Relaxed structures: Pnma YScO3(001) on Fd-3m Ge(110)

1 cell of YScO3(001) on 2 of Ge(110), with [100] along [001]; the film is strained by +1.4% and −1.0% in the plane and +0.0% along its normal. The learned potential PET-MAD placed the film on the substrate, for up to three pairs of terminations. DFT then relaxed up to 6 Å on each side of the interface, with the rest of the substrate held and the rest of the film rigid, and the same atoms of each slab alone.

The interface (44 Ge, 4 H, 42 O, 14 Sc and 14 Y atoms), relaxed in r2SCAN+rVV10:
118
Lattice="0 5.658 0 -8.0016 0 0 0 0 56" pbc="T T F"
H -7.991 1.942 7.557
H -3.99 1.942 7.557
H -6 5.136 7.553
H -1.999 5.136 7.553
Ge -7.998 2.852 8.799
Ge -3.997 2.852 8.799
Ge -5.997 4.229 8.799
Ge -1.997 4.229 8.799
Ge -5.998 0.001 10.77
Ge -1.997 0.001 10.77
Ge -7.998 1.418 10.77
Ge -3.997 1.418 10.77
Ge -8 2.829 12.773
Ge -3.999 2.829 12.773
Ge -5.999 4.246 12.772
Ge -1.998 4.246 12.772
Ge -6.001 0 14.773
Ge -2 0 14.773
Ge -4.001 1.415 14.773
Ge 0 1.415 14.773
Ge -4.001 2.829 16.774
Ge 0 2.829 16.774
Ge -6.001 4.244 16.774
Ge -2 4.244 16.774
Ge -6.001 0 18.774
Ge -2 0 18.774
Ge -4.001 1.415 18.774
Ge 0 1.415 18.774
Ge -4.001 2.829 20.774
Ge 0 2.829 20.774
Ge -6.001 4.244 20.774
Ge -2 4.244 20.774
Ge -6.001 0 22.775
Ge -2 0 22.775
Ge -4.001 1.415 22.775
Ge 0 1.415 22.775
Ge -7.992 2.83 24.782
Ge -4.009 2.831 24.782
Ge -2 4.237 24.769
Ge -6 4.253 24.77
Ge -7.987 1.384 26.77
Ge -4.014 1.384 26.77
Ge -6 5.589 26.816
Ge -1.999 5.652 26.756
Ge -3.924 2.932 28.688
Ge -0.074 2.933 28.687
Ge -2 4.483 28.887
Ge -6 4.39 28.979
O -3.757 1.982 30.357
O -0.24 1.984 30.356
Y -6 1.09 31.037
Y -1.995 0.75 31.301
O -6 3.208 31.598
Sc -7.99 3.743 31.581
Sc -4.009 3.743 31.579
O -1.999 4.178 32.028
O -7.531 0.001 32.254
O -4.476 5.656 32.257
O -2 1.267 33.384
O -7.842 2.966 33.386
O -4.158 2.965 33.383
Y -5.998 4.111 33.992
Sc -3.991 1.002 34.107
Sc -0.009 1.002 34.11
Y -1.999 3.47 34.255
O -6.001 0.678 34.712
O -3.438 4.998 35.203
O -0.563 4.999 35.204
O -3.454 2.082 35.79
O -0.553 2.081 35.79
O -6 3.488 36.124
Y -2.003 0.637 36.713
Sc -7.999 3.81 36.824
Sc -3.997 3.81 36.825
Y -5.995 1.326 36.935
O -1.999 4.128 37.523
O -7.445 5.539 37.86
O -4.545 5.536 37.861
O -7.446 2.711 38.497
O -4.544 2.708 38.496
O -1.999 1.298 38.833
Y -5.993 4.155 39.421
Sc -8 0.981 39.532
Sc -4 0.983 39.531
Y -2.003 3.466 39.642
O -6.001 0.661 40.231
O -3.456 4.912 40.566
O -0.553 4.91 40.567
O -3.454 2.082 41.205
O -0.553 2.081 41.205
O -6 3.488 41.539
Y -2.003 0.637 42.127
Sc -7.999 3.81 42.239
Sc -3.997 3.81 42.24
Y -5.995 1.326 42.35
O -1.999 4.128 42.938
O -7.445 5.539 43.274
O -4.545 5.536 43.275
O -7.405 2.709 43.885
O -4.587 2.708 43.887
O -1.998 1.309 44.235
Y -5.996 4.171 44.822
Sc -3.978 1.02 44.932
Sc -0.016 1.022 44.929
Y -2.001 3.466 45.106
O -5.998 0.655 45.606
O -3.537 4.901 45.899
O -0.47 4.908 45.9
O -3.434 2.18 46.555
O -0.561 2.186 46.552
O -5.998 3.45 47.359
Y -1.993 0.721 47.611
Sc -3.945 4.016 47.644
Sc -0.047 4.018 47.639
Y -5.997 1.172 47.689
O -1.997 4.12 48.155
O -7.809 0.222 48.415
O -4.181 0.221 48.416

The strained slab of Pnma YScO3(001) alone (42 O, 14 Sc and 14 Y atoms), relaxed in r2SCAN+rVV10:
70
Lattice="0 5.658 0 -8.0016 0 0 0 0 32" pbc="T T F"
O -3.806 1.735 7.123
O -0.189 1.735 7.123
O -5.999 3.477 7.396
Y -1.998 0.77 7.837
Y -5.999 1.233 7.901
Sc -7.951 3.592 7.908
Sc -4.047 3.592 7.907
O -1.998 4.148 8.192
O -7.438 5.422 8.968
O -4.56 5.421 8.967
O -7.54 2.711 9.648
O -4.461 2.709 9.646
O -1.998 1.288 9.917
Y -5.999 4.14 10.437
Sc -7.98 0.923 10.602
Sc -4.018 0.923 10.599
Y -1.997 3.427 10.711
O -5.999 0.636 11.291
O -3.411 4.894 11.639
O -0.584 4.893 11.639
O -3.453 2.063 12.26
O -0.551 2.062 12.26
O -5.998 3.469 12.594
Y -2.001 0.618 13.182
Sc -7.997 3.791 13.294
Sc -3.995 3.79 13.295
Y -5.993 1.306 13.405
O -1.997 4.109 13.993
O -7.443 5.52 14.33
O -4.543 5.517 14.33
O -7.444 2.691 14.966
O -4.542 2.689 14.966
O -1.997 1.278 15.303
Y -5.991 4.136 15.891
Sc -7.998 0.962 16.002
Sc -3.998 0.964 16.001
Y -2.001 3.447 16.112
O -5.999 0.642 16.701
O -3.454 4.892 17.036
O -0.551 4.891 17.037
O -3.453 2.063 17.674
O -0.551 2.062 17.675
O -5.998 3.469 18.009
Y -2.001 0.618 18.597
Sc -7.997 3.791 18.709
Sc -3.995 3.79 18.709
Y -5.993 1.306 18.82
O -1.997 4.109 19.407
O -7.443 5.52 19.744
O -4.543 5.517 19.745
O -7.403 2.69 20.355
O -4.585 2.689 20.357
O -1.996 1.29 20.705
Y -5.994 4.152 21.292
Sc -3.976 1.001 21.402
Sc -0.015 1.003 21.399
Y -1.999 3.447 21.576
O -5.997 0.636 22.076
O -3.535 4.881 22.368
O -0.468 4.889 22.37
O -3.432 2.161 23.025
O -0.559 2.167 23.022
O -5.996 3.431 23.828
Y -1.991 0.702 24.081
Sc -3.943 3.997 24.113
Sc -0.045 3.998 24.109
Y -5.995 1.153 24.159
O -1.995 4.101 24.625
O -7.807 0.203 24.885
O -4.179 0.202 24.886
